Relaxed structures: I-42d CuGaS2(101) on Cmc21 Ag2GeS3(100)

3 cells of CuGaS2(101) on 2 of Ag2GeS3(100), with [11-1] along [001]; the film is strained by −0.1% and −3.6% in the plane and +2.0% along its normal. The learned potential PET-MAD placed the film on the substrate, for up to three pairs of terminations. DFT then relaxed up to 6 Å on each side of the interface, with the rest of the substrate held and the rest of the film rigid, and the same atoms of each slab alone.

The interface (32 Ag, 30 Cu, 30 Ga, 16 Ge and 108 S atoms), relaxed in r2SCAN+rVV10:
216
Lattice="6.4303 0 0 0 13.99 0 0 0 60.48" pbc="T T F"
S 0.734 2.043 7.121
S 3.943 4.957 7.116
S 0.734 9.038 7.121
S 3.943 11.952 7.116
Ag 3.017 2.766 7.769
Ag 6.223 4.227 7.765
Ag 3.017 9.761 7.769
Ag 6.223 11.222 7.765
Ge 0.211 1.108 9.002
Ge 3.424 5.888 9
Ge 0.211 8.103 9.002
Ge 3.424 12.883 9
S 4.315 0.989 9.074
S 1.099 6.005 9.067
S 4.315 7.984 9.074
S 1.099 13 9.067
S 0.745 2.107 10.868
Ag 3.218 2.52 10.85
Ag 0.007 4.477 10.852
S 3.961 4.892 10.867
S 0.745 9.102 10.868
Ag 3.218 9.515 10.85
Ag 0.007 11.472 10.852
S 3.961 11.887 10.867
S 3.93 1.36 13.037
S 0.715 5.635 13.037
S 3.93 8.355 13.037
S 0.715 12.63 13.037
Ag 6.422 1.037 13.081
Ag 3.207 5.958 13.081
Ag 6.422 8.032 13.081
Ag 3.207 12.953 13.081
Ge 3.397 2.377 14.883
S 1.06 2.51 14.883
S 4.275 4.485 14.883
Ge 0.181 4.618 14.883
Ge 3.397 9.372 14.883
S 1.06 9.505 14.883
S 4.275 11.48 14.883
Ge 0.181 11.613 14.883
Ag 6.422 1.037 16.685
S 3.93 1.36 16.729
S 0.715 5.635 16.729
Ag 3.207 5.958 16.685
Ag 6.422 8.032 16.685
S 3.93 8.355 16.729
S 0.715 12.63 16.729
Ag 3.207 12.953 16.685
S 0.715 2.138 18.892
Ag 3.207 2.46 18.936
Ag 6.422 4.535 18.936
S 3.93 4.857 18.892
S 0.715 9.133 18.892
Ag 3.207 9.455 18.936
Ag 6.422 11.53 18.936
S 3.93 11.852 18.892
S 4.275 0.988 20.738
Ge 0.181 1.121 20.738
Ge 3.397 5.875 20.738
S 1.06 6.007 20.738
S 4.275 7.983 20.738
Ge 0.181 8.116 20.738
Ge 3.397 12.87 20.738
S 1.06 13.002 20.738
Ag 3.207 2.46 22.539
Ag 6.422 4.535 22.539
Ag 3.207 9.455 22.539
Ag 6.422 11.53 22.539
S 0.715 2.138 22.583
S 3.93 4.857 22.583
S 0.715 9.133 22.583
S 3.93 11.852 22.583
Ag 0.026 0.689 24.619
Ag 3.162 6.226 24.64
S 3.982 1.155 24.684
S 0.709 5.786 24.718
S 4.031 8.535 24.713
S 0.831 12.343 24.811
Ag 0.103 8.236 24.954
Ag 3.328 12.741 24.974
S 4.361 4.392 26.142
S 1.205 2.499 26.172
Ge 0.228 4.551 26.446
Ge 3.528 2.318 26.479
Ge 3.413 9.312 26.654
Ge 0.227 11.503 26.733
S 4.318 11.408 26.896
S 1.106 9.389 26.972
Ag 3.019 5.654 27.832
Ag 0.142 1.415 28.159
S 4.092 7.937 28.186
Ag 3.192 13.248 28.215
S 0.714 12.846 28.397
S 4.113 1.553 28.455
S 0.639 5.224 28.511
Ag 0.166 7.748 29.166
Cu 0.815 3.464 29.898
Cu 5.819 12.266 30.143
Cu 3.215 7.605 30.236
S 5.946 10.054 30.327
S 1.476 1.401 30.386
S 3.791 5.473 30.42
Cu 3.633 1.599 30.993
Cu 5.56 6.318 31.413
Cu 1.254 10.87 31.436
S 4.869 13.746 31.524
S 2.707 9.148 31.702
S 0.549 4.589 31.84
Ga 0.541 0.467 32.178
Ga 2.755 4.908 32.311
Ga 4.898 9.63 32.255
S 1.635 12.513 32.822
S 3.809 2.949 32.859
S 5.947 7.759 33.011
Ga 3.809 12.9 33.42
Ga 5.907 3.525 33.534
Ga 1.693 8.193 33.527
S 0.596 1.656 34.115
S 2.778 6.3 34.122
S 4.88 11.012 34.067
Cu 0.605 11.526 34.619
Cu 2.74 2.135 34.692
Cu 4.886 6.786 34.734
S 3.847 0.245 35.279
S 5.988 4.915 35.328
S 1.692 9.624 35.298
Cu 5.989 0.733 35.88
Cu 1.703 5.396 35.88
Cu 3.846 10.06 35.88
S 2.785 3.502 36.509
S 4.928 8.165 36.509
S 0.641 12.829 36.509
Ga 4.933 3.976 37.094
Ga 0.647 8.64 37.094
Ga 2.79 13.303 37.094
S 6.015 2.081 37.712
S 1.728 6.744 37.712
S 3.872 11.408 37.712
Ga 1.727 2.586 38.314
Ga 3.87 7.249 38.314
Ga 6.014 11.912 38.314
S 2.812 0.689 38.915
S 4.955 5.352 38.915
S 0.668 10.015 38.915
Cu 4.944 1.193 39.508
Cu 0.658 5.856 39.508
Cu 2.801 10.52 39.508
S 1.753 3.967 40.127
S 3.896 8.631 40.127
S 6.04 13.294 40.127
Cu 3.895 4.443 40.706
Cu 6.038 9.106 40.706
Cu 1.751 13.769 40.706
S 4.977 2.548 41.335
S 0.69 7.212 41.335
S 2.834 11.875 41.335
Ga 0.695 3.022 41.92
Ga 2.839 7.686 41.92
Ga 4.982 12.349 41.92
S 1.777 1.127 42.538
S 3.92 5.79 42.538
S 6.064 10.454 42.538
Ga 3.919 1.632 43.141
Ga 6.063 6.295 43.141
Ga 1.776 10.958 43.141
S 0.717 4.398 43.741
S 2.861 9.061 43.741
S 5.004 13.725 43.741
Cu 0.706 0.239 44.335
Cu 2.85 4.903 44.335
Cu 4.993 9.566 44.335
S 3.945 3.013 44.953
S 6.088 7.677 44.953
S 1.802 12.34 44.953
Cu 6.087 3.489 45.532
Cu 1.8 8.152 45.532
Cu 3.944 12.815 45.532
S 0.739 1.594 46.162
S 2.883 6.258 46.162
S 5.026 10.921 46.162
Ga 2.888 2.068 46.747
Ga 5.031 6.732 46.747
Ga 0.744 11.395 46.747
S 3.969 0.173 47.365
S 6.113 4.837 47.365
S 1.826 9.5 47.365
Ga 6.111 0.678 47.967
Ga 1.825 5.341 47.967
Ga 3.968 10.005 47.967
S 2.915 3.446 48.559
S 5.058 8.109 48.559
S 0.772 12.773 48.559
Cu 5.058 3.887 49.161
Cu 0.771 8.55 49.161
Cu 2.915 13.213 49.161
S 6.178 2.026 49.794
S 1.891 6.689 49.794
S 4.035 11.352 49.794
Cu 1.878 2.637 50.416
Cu 4.021 7.3 50.416
Cu 6.165 11.963 50.416
S 2.996 0.702 50.888
S 5.139 5.365 50.888
S 0.853 10.028 50.888
Ga 5.165 1.068 51.645
Ga 0.878 5.731 51.645
Ga 3.022 10.395 51.645
Ga 4.033 3.991 52.243
Ga 6.176 8.655 52.243
Ga 1.889 13.318 52.243
S 1.835 3.82 52.359
S 3.978 8.483 52.359
S 6.122 13.147 52.359
S 5.13 2.494 53.369
S 0.843 7.157 53.369
S 2.986 11.82 53.369

The strained slab of I-42d CuGaS2(101) alone (30 Cu, 30 Ga and 60 S atoms), relaxed in r2SCAN+rVV10:
120
Lattice="6.4303 0 0 0 13.99 0 0 0 38.4" pbc="T T F"
S 1.582 0.809 7.601
S 3.726 5.473 7.601
S 5.869 10.136 7.601
Cu 1.016 2.767 8.126
Cu 3.159 7.43 8.126
Cu 5.303 12.094 8.126
Cu 3.285 1.569 8.804
Cu 5.428 6.232 8.804
Cu 1.141 10.896 8.804
S 0.541 4.567 9.15
S 2.684 9.23 9.15
S 4.828 13.894 9.15
Ga 0.637 0.343 9.6
Ga 2.78 5.006 9.6
Ga 4.924 9.669 9.6
S 3.783 3.074 10.345
S 5.926 7.737 10.345
S 1.639 12.401 10.344
Ga 5.948 3.528 10.939
Ga 1.661 8.191 10.939
Ga 3.805 12.855 10.939
S 0.604 1.633 11.515
S 2.748 6.296 11.515
S 4.891 10.959 11.515
Cu 2.726 2.14 12.119
Cu 4.869 6.803 12.119
Cu 0.583 11.467 12.119
S 3.839 0.258 12.74
S 5.982 4.921 12.74
S 1.695 9.585 12.74
Cu 5.991 0.722 13.31
Cu 1.704 5.385 13.31
Cu 3.847 10.049 13.31
S 2.786 3.491 13.94
S 4.93 8.154 13.94
S 0.643 12.818 13.94
Ga 4.935 3.965 14.525
Ga 0.648 8.628 14.525
Ga 2.791 13.292 14.525
S 6.016 2.07 15.143
S 1.729 6.733 15.143
S 3.873 11.396 15.143
Ga 1.728 2.574 15.745
Ga 3.872 7.238 15.745
Ga 6.015 11.901 15.745
S 2.813 0.677 16.345
S 4.957 5.34 16.345
S 0.67 10.004 16.345
Cu 4.946 1.182 16.939
Cu 0.659 5.845 16.939
Cu 2.802 10.509 16.939
S 1.754 3.956 17.558
S 3.898 8.619 17.558
S 6.041 13.283 17.558
Cu 3.896 4.431 18.137
Cu 6.04 9.095 18.137
Cu 1.753 13.758 18.137
S 4.979 2.537 18.766
S 0.692 7.2 18.766
S 2.835 11.864 18.766
Ga 0.697 3.011 19.351
Ga 2.84 7.674 19.351
Ga 4.984 12.338 19.351
S 1.778 1.116 19.969
S 3.922 5.779 19.969
S 6.065 10.443 19.969
Ga 3.921 1.621 20.572
Ga 6.064 6.284 20.572
Ga 1.777 10.947 20.572
S 0.719 4.387 21.172
S 2.862 9.05 21.172
S 5.005 13.713 21.172
Cu 0.708 0.228 21.766
Cu 2.851 4.891 21.766
Cu 4.995 9.555 21.766
S 3.946 3.002 22.384
S 6.09 7.665 22.384
S 1.803 12.329 22.384
Cu 6.088 3.477 22.963
Cu 1.802 8.141 22.963
Cu 3.945 12.804 22.963
S 0.741 1.583 23.593
S 2.884 6.246 23.593
S 5.027 10.91 23.593
Ga 2.889 2.057 24.177
Ga 5.033 6.72 24.177
Ga 0.746 11.384 24.177
S 3.97 0.162 24.796
S 6.114 4.825 24.796
S 1.827 9.489 24.796
Ga 6.113 0.666 25.398
Ga 1.826 5.33 25.398
Ga 3.969 9.993 25.398
S 2.916 3.435 25.99
S 5.06 8.098 25.99
S 0.773 12.761 25.99
Cu 5.06 3.875 26.592
Cu 0.773 8.539 26.592
Cu 2.916 13.202 26.592
S 6.18 2.014 27.225
S 1.893 6.678 27.225
S 4.036 11.341 27.225
Cu 1.879 2.625 27.847
Cu 4.023 7.289 27.847
Cu 6.166 11.952 27.847
S 2.997 0.691 28.319
S 5.141 5.354 28.319
S 0.854 10.017 28.319
Ga 5.166 1.057 29.076
Ga 0.879 5.72 29.076
Ga 3.023 10.383 29.076
Ga 4.034 3.98 29.674
Ga 6.178 8.643 29.674
Ga 1.891 13.307 29.674
S 1.836 3.809 29.79
S 3.98 8.472 29.79
S 6.123 13.136 29.79
S 5.131 2.482 30.8
S 0.844 7.146 30.8
S 2.988 11.809 30.8

The interface (32 Ag, 30 Cu, 30 Ga, 16 Ge and 108 S atoms), relaxed in r2SCAN+rVV10:
216
Lattice="6.4303 0 0 0 13.99 0 0 0 60.48" pbc="T T F"
S 0.734 2.043 7.085
S 3.943 4.957 7.08
S 0.734 9.038 7.085
S 3.943 11.952 7.08
Ag 3.017 2.766 7.733
Ag 6.223 4.227 7.729
Ag 3.017 9.761 7.733
Ag 6.223 11.222 7.729
S 4.315 0.989 9.038
Ge 0.211 1.108 8.966
Ge 3.424 5.888 8.964
S 1.099 6.005 9.031
S 4.315 7.984 9.038
Ge 0.211 8.103 8.966
Ge 3.424 12.883 8.964
S 1.099 13 9.031
S 0.745 2.107 10.833
Ag 3.218 2.52 10.814
Ag 0.007 4.477 10.816
S 3.961 4.892 10.831
S 0.745 9.102 10.833
Ag 3.218 9.515 10.814
Ag 0.007 11.472 10.816
S 3.961 11.887 10.831
Ag 6.422 1.037 13.045
S 3.93 1.36 13.001
S 0.715 5.635 13.001
Ag 3.207 5.958 13.045
Ag 6.422 8.032 13.045
S 3.93 8.355 13.001
S 0.715 12.63 13.001
Ag 3.207 12.953 13.045
Ge 3.397 2.377 14.847
S 1.06 2.51 14.847
S 4.275 4.485 14.847
Ge 0.181 4.618 14.847
Ge 3.397 9.372 14.847
S 1.06 9.505 14.847
S 4.275 11.48 14.847
Ge 0.181 11.613 14.847
Ag 6.422 1.037 16.649
Ag 3.207 5.958 16.649
Ag 6.422 8.032 16.649
Ag 3.207 12.953 16.649
S 3.93 1.36 16.693
S 0.715 5.635 16.693
S 3.93 8.355 16.693
S 0.715 12.63 16.693
S 0.715 2.138 18.856
Ag 3.207 2.46 18.9
Ag 6.422 4.535 18.9
S 3.93 4.857 18.856
S 0.715 9.133 18.856
Ag 3.207 9.455 18.9
Ag 6.422 11.53 18.9
S 3.93 11.852 18.856
S 4.275 0.988 20.702
Ge 0.181 1.121 20.702
Ge 3.397 5.875 20.702
S 1.06 6.007 20.702
S 4.275 7.983 20.702
Ge 0.181 8.116 20.702
Ge 3.397 12.87 20.702
S 1.06 13.002 20.702
S 0.715 2.138 22.548
Ag 3.207 2.46 22.504
Ag 6.422 4.535 22.504
S 3.93 4.857 22.548
S 0.715 9.133 22.548
Ag 3.207 9.455 22.504
Ag 6.422 11.53 22.504
S 3.93 11.852 22.548
Ag 6.356 7.621 24.462
S 3.925 8.182 24.557
S 0.696 12.805 24.59
Ag 3.162 13.275 24.568
S 4.063 1.572 24.851
S 0.82 5.39 24.899
Ag 3.294 5.789 24.876
Ag 0.169 1.264 25.038
S 1.023 9.399 26.031
S 4.306 11.444 26.091
Ge 3.35 9.374 26.284
Ge 0.194 11.492 26.266
Ge 3.545 2.438 26.793
S 4.326 4.556 26.81
Ge 0.2 4.658 26.856
S 1.222 2.588 27.004
Ag 3.093 13.072 27.672
Ag 6.268 8.393 28.044
Ag 0.299 0.541 28.116
S 0.847 12.122 28.216
S 3.734 8.687 28.265
S 4.315 1.143 28.451
S 0.585 5.999 28.604
Ag 3.103 6.342 28.554
S 4.012 4.662 30.178
S 6.152 9.666 30.318
S 1.679 0.361 30.382
Ga 6.09 5.227 30.756
Ga 3.785 0.696 30.94
S 4.982 12.794 31.214
S 0.821 3.404 31.296
S 2.947 8.017 31.36
Ga 1.63 9.773 31.375
Ga 2.879 3.989 32.002
Ga 5.044 8.609 31.987
Ga 0.607 13.316 32.019
S 6.161 6.702 32.529
S 4.045 2.129 32.655
S 1.892 11.512 32.703
Cu 6.208 2.63 33.147
Cu 4.086 11.973 33.131
Cu 1.837 7.246 33.181
S 0.776 0.695 33.839
S 2.953 5.365 33.822
S 5.076 10.019 33.792
Cu 2.936 1.159 34.377
Cu 5.116 5.833 34.359
Cu 0.789 10.48 34.389
S 6.184 3.939 35.016
S 1.887 8.594 35.017
S 4.037 13.262 35.018
Ga 1.898 4.409 35.599
Ga 4.043 9.076 35.599
Ga 6.177 13.739 35.614
S 2.978 2.511 36.218
S 5.122 7.174 36.218
S 0.835 11.837 36.218
Ga 5.121 3.015 36.821
Ga 0.834 7.679 36.821
Ga 2.977 12.342 36.821
S 6.205 1.118 37.421
S 1.919 5.782 37.421
S 4.062 10.445 37.421
Cu 1.908 1.623 38.015
Cu 4.051 6.286 38.015
Cu 6.195 10.95 38.015
S 5.146 4.397 38.633
S 0.86 9.06 38.633
S 3.003 13.724 38.633
Cu 5.145 0.209 39.212
Cu 0.858 4.872 39.212
Cu 3.002 9.536 39.212
S 1.941 2.978 39.842
S 4.084 7.641 39.842
S 6.227 12.305 39.842
Ga 4.089 3.452 40.427
Ga 6.233 8.115 40.427
Ga 1.946 12.779 40.427
S 5.171 1.557 41.045
S 0.884 6.22 41.045
S 3.027 10.884 41.045
Ga 0.883 2.062 41.647
Ga 3.026 6.725 41.647
Ga 5.17 11.388 41.647
S 1.967 0.164 42.247
S 4.111 4.828 42.247
S 6.254 9.491 42.247
Cu 4.1 0.669 42.841
Cu 6.244 5.332 42.841
Cu 1.957 9.996 42.841
S 0.908 3.443 43.459
S 3.052 8.106 43.459
S 5.195 12.77 43.459
Cu 3.05 3.918 44.038
Cu 5.194 8.582 44.038
Cu 0.907 13.245 44.038
S 4.133 2.024 44.668
S 6.276 6.687 44.668
S 1.989 11.351 44.668
Ga 6.281 2.498 45.253
Ga 1.995 7.161 45.253
Ga 4.138 11.825 45.253
S 0.933 0.603 45.871
S 3.076 5.266 45.871
S 5.219 9.93 45.871
Ga 3.075 1.107 46.473
Ga 5.218 5.771 46.473
Ga 0.931 10.434 46.473
S 6.303 3.874 47.073
S 2.016 8.537 47.073
S 4.16 13.2 47.073
Cu 2.006 4.378 47.667
Cu 4.149 9.042 47.667
Cu 6.292 13.705 47.667
S 3.101 2.489 48.286
S 5.244 7.152 48.286
S 0.957 11.816 48.286
Cu 5.248 2.948 48.856
Cu 0.961 7.612 48.856
Cu 3.104 12.275 48.856
S 6.327 1.057 49.501
S 2.041 5.72 49.501
S 4.184 10.384 49.501
Ga 2.042 1.528 50.067
Ga 4.185 6.192 50.067
Ga 6.328 10.855 50.067
S 5.324 4.32 50.667
S 1.037 8.983 50.667
S 3.181 13.646 50.667
Ga 5.302 0.22 51.409
Ga 1.015 4.883 51.409
Ga 3.158 9.547 51.409
S 2.204 2.946 51.859
S 4.347 7.61 51.859
S 0.06 12.273 51.859
Cu 4.482 2.961 52.196
Cu 0.195 7.625 52.196
Cu 2.339 12.288 52.196
Cu 0.519 2.093 52.846
Cu 2.663 6.756 52.846
Cu 4.806 11.42 52.846
S 5.107 1.228 53.416
S 0.82 5.891 53.416
S 2.964 10.555 53.416

The strained slab of I-42d CuGaS2(101) alone (30 Cu, 30 Ga and 60 S atoms), relaxed in r2SCAN+rVV10:
120
Lattice="6.4303 0 0 0 13.99 0 0 0 38.4" pbc="T T F"
S 1.842 0.212 7.595
S 3.984 4.876 7.594
S 6.128 9.539 7.594
S 0.797 3.381 8.606
S 2.94 8.044 8.606
S 5.083 12.706 8.606
Ga 3.689 0.415 8.724
Ga 5.831 5.079 8.724
Ga 1.544 9.741 8.724
Ga 2.852 3.997 9.308
Ga 4.995 8.66 9.308
Ga 0.708 13.323 9.309
S 4.027 2.147 10.071
S 6.17 6.81 10.071
S 1.883 11.473 10.071
Cu 6.211 2.642 10.5
Cu 1.923 7.305 10.5
Cu 4.067 11.968 10.5
S 0.777 0.687 11.173
S 2.92 5.35 11.173
S 5.063 10.013 11.173
Cu 2.92 1.142 11.771
Cu 5.063 5.806 11.771
Cu 0.776 10.469 11.771
S 6.18 3.925 12.401
S 1.893 8.588 12.401
S 4.036 13.252 12.401
Ga 1.898 4.408 12.979
Ga 4.042 9.071 12.979
Ga 6.185 13.735 12.979
S 2.971 2.503 13.602
S 5.115 7.167 13.602
S 0.828 11.83 13.602
Ga 5.114 3.008 14.204
Ga 0.827 7.671 14.204
Ga 2.97 12.335 14.204
S 6.199 1.111 14.804
S 1.912 5.774 14.804
S 4.055 10.437 14.804
Cu 1.901 1.615 15.398
Cu 4.044 6.279 15.398
Cu 6.188 10.942 15.398
S 5.139 4.39 16.016
S 0.853 9.053 16.016
S 2.996 13.716 16.016
Cu 5.138 0.201 16.595
Cu 0.851 4.865 16.595
Cu 2.995 9.528 16.595
S 1.934 2.971 17.225
S 4.077 7.634 17.225
S 6.22 12.297 17.225
Ga 4.082 3.445 17.81
Ga 6.226 8.108 17.81
Ga 1.939 12.771 17.81
S 5.164 1.549 18.428
S 0.877 6.213 18.428
S 3.02 10.876 18.428
Ga 0.876 2.054 19.03
Ga 3.019 6.717 19.03
Ga 5.162 11.381 19.03
S 1.96 0.157 19.63
S 4.104 4.82 19.63
S 6.247 9.483 19.63
Cu 4.093 0.661 20.224
Cu 6.237 5.325 20.224
Cu 1.95 9.988 20.224
S 0.901 3.436 20.842
S 3.045 8.099 20.842
S 5.188 12.762 20.842
Cu 3.043 3.911 21.422
Cu 5.187 8.574 21.422
Cu 0.9 13.238 21.422
S 4.126 2.017 22.051
S 6.269 6.68 22.051
S 1.982 11.343 22.051
Ga 6.274 2.491 22.636
Ga 1.988 7.154 22.636
Ga 4.131 11.817 22.636
S 0.926 0.595 23.254
S 3.069 5.259 23.254
S 5.212 9.922 23.254
Ga 3.068 1.1 23.857
Ga 5.211 5.763 23.857
Ga 0.924 10.427 23.857
S 6.296 3.866 24.456
S 2.009 8.53 24.456
S 4.153 13.193 24.456
Cu 1.999 4.371 25.05
Cu 4.142 9.034 25.05
Cu 6.285 13.697 25.05
S 3.094 2.482 25.669
S 5.237 7.145 25.669
S 0.95 11.808 25.669
Cu 5.241 2.941 26.239
Cu 0.954 7.604 26.239
Cu 3.098 12.268 26.239
S 6.32 1.049 26.884
S 2.034 5.713 26.884
S 4.177 10.376 26.884
Ga 2.035 1.521 27.45
Ga 4.178 6.184 27.45
Ga 6.321 10.848 27.45
S 5.317 4.312 28.05
S 1.03 8.976 28.05
S 3.174 13.639 28.05
Ga 5.295 0.212 28.792
Ga 1.008 4.876 28.792
Ga 3.151 9.539 28.792
S 2.197 2.939 29.243
S 4.34 7.602 29.243
S 0.053 12.266 29.243
Cu 4.475 2.954 29.579
Cu 0.188 7.617 29.579
Cu 2.332 12.281 29.579
Cu 0.512 2.085 30.229
Cu 2.655 6.749 30.229
Cu 4.799 11.412 30.229
S 5.1 1.221 30.799
S 0.813 5.884 30.799
S 2.957 10.547 30.799
